Computed properties of K2Pt3Se4 (Fmmm)

K2Pt3Se4 was modelled from Rb2Pt3Se4 (Fmmm; itself a constructed crystal) by replacing Rb by K.

How was it computed?
HSE06: hybrid DFT (our DFT code), gave the structure
r2SCAN: meta-GGA DFT (our DFT code), relaxed for itself
PET-OMat-S: machine-learned potential, relaxed for itself

Computing times, on virtual CPUs of a shared AMD EPYC server
Method | k-points | One run
HSE06 (our DFT code) | 6×6×6 | 63 s on 8 CPUs
HSE06 (VASP) | 3×3×3 | not given
r2SCAN (our DFT code) | 6×6×6 | 93 s on 1 CPU
rSCAN (VASP) | 6×6×6 | not given
RS-DDH (our DFT code) | 4×4×4 | 2.1 min on 2 CPUs
PET-OMat-S | n/a | under 1 s on 1 CPU
One run is the wall time to compute the 9-atom cell from scratch, at fixed geometry with those k-points, plus any analysis of its bands, orbitals and charges, which differs between methods. One run of RS-DDH (our DFT code) leaves out the run for its permittivity. Semilocal runs correct the energies, forces and stresses of HSE06 (VASP) for a coarse k-mesh, and a single run's time leaves them out.

Spin-orbit coupling is left out of the properties listed below, though the crystal holds Pt.

Where are the atoms?
{"space_group": "Fmmm (No. 69)", "abc_angstrom": [6.55, 11.321, 13.125], "angles": [90, 90, 90], "sites": [["Se", "16m", 0, 0.1662, 0.1203], ["K", "8i", 0, 0, 0.3572], ["Pt", "4a", 0, 0, 0], ["Pt", "8e", 0.25, 0.25, 0]]}

What does the calculation predict?
Property | Method and value
Band gap (eV) | HSE06 gives 1.82, r2SCAN gives 1.07
Formation energy (eV/atom) | HSE06 gives −0.845, r2SCAN gives −0.772, PET-OMat-S gives −0.661
Volume per atom (Å³) | HSE06 gives 27.04, r2SCAN gives 26.41, PET-OMat-S gives 27.61
Bulk modulus (GPa) | PET-OMat-S gives 19
Harmonic-mean electron mass (m_e) | r2SCAN gives 0.570
Harmonic-mean hole mass (m_e) | r2SCAN gives 0.59

In HSE06 the gap is indirect. LDA in the program GPAW disagrees on the volume per atom, giving 23.81 Å³. VdW-DF3-opt2 in the program Quantum ESPRESSO disagrees on the harmonic-mean hole mass, giving 0.39 m_e.

What is known of its stability?
At 0 K, PBEsol in our DFT code finds no imaginary vibration at the zone centre.